Relaxed structures: R-3m CuAlO2(01-12) on P63mc InN(11-20)

2 cells of CuAlO2(01-12) on 1 of InN(11-20), with [2-1-10] along [0001]; the film is strained by +4.3% and +1.0% in the plane and −1.7% along its normal. The learned potential PET-MAD placed the film on the substrate, for up to three pairs of terminations. DFT then relaxed up to 6 Å on each side of the interface, with the rest of the substrate held and the rest of the film rigid, and the same atoms of each slab alone.

The interface (16 Al, 16 Cu, 26 In, 26 N and 32 O atoms), relaxed in r2SCAN+rVV10:
116
Lattice="5.723 0 0 0 6.1322 0 0 0 53.76" pbc="T T F"
N 0.712 1.997 6.911
N 3.573 4.13 6.914
In 2.737 2.245 7.161
In 5.599 3.882 7.164
In 0.01 0.993 8.664
N 3.57 1.031 8.709
N 0.709 5.1 8.709
In 2.872 5.137 8.666
N 0.695 2.032 10.465
In 2.865 2.053 10.503
In 0.003 4.077 10.504
N 3.556 4.099 10.466
In 0.011 1.022 12.245
N 3.566 1.022 12.245
N 0.705 5.11 12.245
In 2.872 5.11 12.245
N 0.705 2.044 14.015
In 2.872 2.044 14.015
In 0.011 4.088 14.015
N 3.566 4.088 14.015
In 0.011 1.022 15.785
N 3.566 1.022 15.785
N 0.705 5.11 15.785
In 2.872 5.11 15.785
N 0.705 2.044 17.555
In 2.872 2.044 17.555
In 0.011 4.088 17.555
N 3.566 4.088 17.555
In 0.011 1.022 19.325
N 3.566 1.022 19.325
N 0.705 5.11 19.325
In 2.872 5.11 19.325
N 0.705 2.044 21.096
In 2.872 2.044 21.096
In 0.011 4.088 21.096
N 3.566 4.088 21.096
In 0.011 1.022 22.866
N 3.566 1.022 22.866
N 0.705 5.11 22.866
In 2.872 5.11 22.866
In 2.85 2.049 24.587
N 3.548 4.083 24.629
In 5.713 4.096 24.63
N 0.682 2.046 24.668
N 3.567 0.965 26.317
N 0.68 5.146 26.412
In 2.842 5.087 26.422
In 5.71 1.044 26.481
In 2.749 2.089 27.887
In 5.609 4.073 28.072
N 0.683 2.122 28.234
N 3.494 4.038 28.166
O 2.453 0.51 29.707
O 5.208 0.327 30.02
Cu 2.538 4.665 29.952
Al 0.894 1.542 30.148
Al 3.817 1.41 30.507
Cu 5.203 4.682 30.55
O 2.393 2.79 30.686
O 5.179 2.77 30.749
O 0.953 1.249 32.138
O 3.776 1.216 32.286
Al 5.25 2.432 32.614
Al 2.338 2.48 32.569
Cu 0.958 5.545 32.603
Cu 3.769 5.502 32.689
O 0.928 3.689 33.034
O 3.795 3.661 33.041
O 2.351 2.093 34.44
O 5.233 2.086 34.45
Cu 2.361 0.231 34.9
Cu 5.222 0.231 34.9
Al 0.931 3.297 34.9
Al 3.793 3.297 34.9
O 2.363 4.499 35.392
O 5.224 4.499 35.392
O 0.93 2.808 36.728
O 3.792 2.808 36.728
Cu 0.93 0.944 37.219
Cu 3.792 0.944 37.219
Al 2.362 4.01 37.219
Al 5.223 4.01 37.219
O 0.932 5.212 37.71
O 3.794 5.212 37.71
O 2.361 3.52 39.047
O 5.222 3.52 39.047
Cu 2.361 1.656 39.537
Cu 5.222 1.656 39.537
Al 0.931 4.722 39.537
Al 3.793 4.722 39.537
O 2.363 5.924 40.028
O 5.224 5.924 40.028
O 0.93 4.232 41.365
O 3.792 4.232 41.365
Cu 0.93 2.368 41.855
Cu 3.792 2.368 41.855
Al 2.362 5.434 41.855
Al 5.223 5.434 41.855
O 0.932 0.506 42.314
O 3.793 0.506 42.314
O 2.36 5.064 43.73
O 5.222 5.064 43.73
Cu 2.361 3.22 44.132
Cu 5.223 3.22 44.132
Al 0.929 0.138 44.166
Al 3.791 0.138 44.166
O 2.361 1.361 44.529
O 5.222 1.361 44.529
O 0.929 5.993 46.108
O 3.79 5.993 46.108
Al 2.361 1.211 46.365
Al 5.223 1.211 46.365
Cu 0.93 4.089 46.448
Cu 3.792 4.089 46.448
O 0.931 2.24 46.849
O 3.793 2.24 46.849

The strained slab of R-3m CuAlO2(01-12) alone (16 Al, 16 Cu and 32 O atoms), relaxed in r2SCAN+rVV10:
64
Lattice="5.723 0 0 0 6.1322 0 0 0 30.24" pbc="T T F"
O 2.348 0.39 6.657
O 5.21 0.39 6.657
Al 0.917 1.414 7.143
Al 3.779 1.413 7.144
Cu 2.348 4.678 7.074
Cu 5.21 4.678 7.075
O 2.348 2.769 7.396
O 5.21 2.768 7.396
O 0.917 1.261 8.968
O 3.779 1.261 8.969
Al 2.348 2.486 9.332
Al 5.21 2.486 9.332
Cu 0.917 5.536 9.378
Cu 3.779 5.536 9.378
O 0.918 3.688 9.769
O 3.779 3.688 9.768
O 2.348 2.112 11.183
O 5.21 2.112 11.183
Cu 2.348 0.251 11.641
Cu 5.209 0.251 11.641
Al 0.918 3.317 11.641
Al 3.779 3.317 11.641
O 2.35 4.519 12.132
O 5.211 4.519 12.132
O 0.917 2.827 13.469
O 3.778 2.827 13.469
Cu 0.917 0.963 13.959
Cu 3.778 0.963 13.959
Al 2.349 4.029 13.959
Al 5.21 4.029 13.959
O 0.919 5.231 14.45
O 3.78 5.231 14.45
O 2.348 3.539 15.787
O 5.209 3.539 15.787
Cu 2.348 1.675 16.277
Cu 5.209 1.675 16.277
Al 0.918 4.741 16.277
Al 3.779 4.741 16.277
O 2.35 5.943 16.768
O 5.211 5.943 16.768
O 0.917 4.252 18.105
O 3.778 4.252 18.105
Cu 0.917 2.387 18.596
Cu 3.778 2.387 18.596
Al 2.349 5.453 18.596
Al 5.21 5.453 18.596
O 0.918 0.526 19.054
O 3.78 0.526 19.054
O 2.347 5.083 20.471
O 5.208 5.083 20.471
Al 0.916 0.157 20.906
Al 3.778 0.157 20.906
Cu 2.348 3.239 20.872
Cu 5.21 3.239 20.872
O 2.348 1.38 21.27
O 5.209 1.38 21.27
O 0.915 6.012 22.848
O 3.777 6.012 22.848
Al 2.348 1.23 23.106
Al 5.21 1.23 23.106
Cu 0.917 4.108 23.188
Cu 3.779 4.108 23.188
O 0.918 2.26 23.589
O 3.779 2.26 23.589
